Relaxed surfaces of CdTiO3 (R-3)

Miller indices refer to the conventional cell with roughly a = 5.3 Å, c = 14.9 Å. A slab's termination, or an adsorbate's site, needn't be the most stable one. Unless it was free, the lattice is the bulk crystal's, which may come from another functional.

A (01-12) slab (6 Cd, 18 O and 6 Ti atoms), relaxed in r2SCAN+rVV10:
30
Lattice="5.2623 0 0 0 5.8123 0 0 0 25.1131" pbc="T T F"
O 4.653 3.125 7.434
O 3.657 0.454 7.745
Cd 2.768 4.156 7.809
Ti 5.08 1.521 8.151
O 1.118 5.784 8.462
O 1.639 2.454 8.77
Ti 2.546 0.952 9.394
Cd 0.073 4.171 9.535
O 4.286 1.806 9.794
O 3.267 4.837 10.023
O 1.971 0.859 11.187
O 0.97 3.927 11.548
Cd 0.022 1.766 11.758
Ti 2.642 4.774 11.767
O 3.693 3.387 12.483
O 4.2 0.043 12.63
Ti 5.251 4.469 13.346
Cd 2.609 1.664 13.355
O 1.661 5.315 13.565
O 0.661 2.571 13.926
O 4.627 4.405 15.09
O 3.607 1.624 15.319
Cd 2.558 5.072 15.578
Ti 0.085 2.478 15.719
O 0.992 0.976 16.343
O 1.513 3.458 16.651
Ti 2.813 1.909 16.962
Cd 5.125 5.087 17.304
O 4.236 2.976 17.368
O 3.24 0.305 17.679

A (01-12) slab (10 Cd, 30 O and 10 Ti atoms), relaxed in r2SCAN+rVV10 with the first 20 atoms held:
50
Lattice="5.2623 0 0 0 5.8123 0 0 0 32.8833" pbc="T T F"
O 4.207 0.039 12.661
Ti 0 4.444 13.339
Cd 2.631 1.706 13.442
O 1.665 5.3 13.562
O 0.61 2.516 13.878
O 4.652 4.344 15.12
O 3.597 1.561 15.437
Cd 2.631 5.155 15.556
Ti 0 2.417 15.66
O 1.055 1.009 16.337
O 1.576 3.47 16.546
Ti 2.631 2.061 17.224
Cd 0 5.136 17.327
O 4.296 2.917 17.447
O 3.241 0.134 17.763
O 2.021 1.962 19.005
O 0.966 4.991 19.322
Cd 0 2.772 19.442
Ti 2.631 0.035 19.545
O 3.687 4.439 20.222
O 4.659 3.134 7.442
O 3.663 0.462 7.757
Cd 2.773 4.165 7.822
Ti 5.086 1.529 8.157
O 1.123 5.795 8.478
O 1.645 2.464 8.782
Ti 2.552 0.963 9.411
Cd 0.076 4.177 9.541
O 4.292 1.819 9.799
O 3.272 4.849 10.038
O 1.993 0.875 11.209
O 0.964 3.939 11.557
Cd 0.026 1.744 11.75
Ti 2.643 4.79 11.783
O 3.686 3.388 12.489
O 4.208 1.09 20.394
Cd 2.605 2.735 21.133
Ti 5.25 5.5 21.1
O 1.667 0.539 21.326
O 0.638 3.603 21.675
O 4.622 5.441 22.845
O 3.602 2.659 23.084
Cd 2.556 0.301 23.342
Ti 0.079 3.515 23.472
O 0.986 2.014 24.101
O 1.509 4.495 24.405
Ti 2.808 2.949 24.726
Cd 5.12 0.313 25.062
O 4.231 4.017 25.127
O 3.235 1.344 25.441
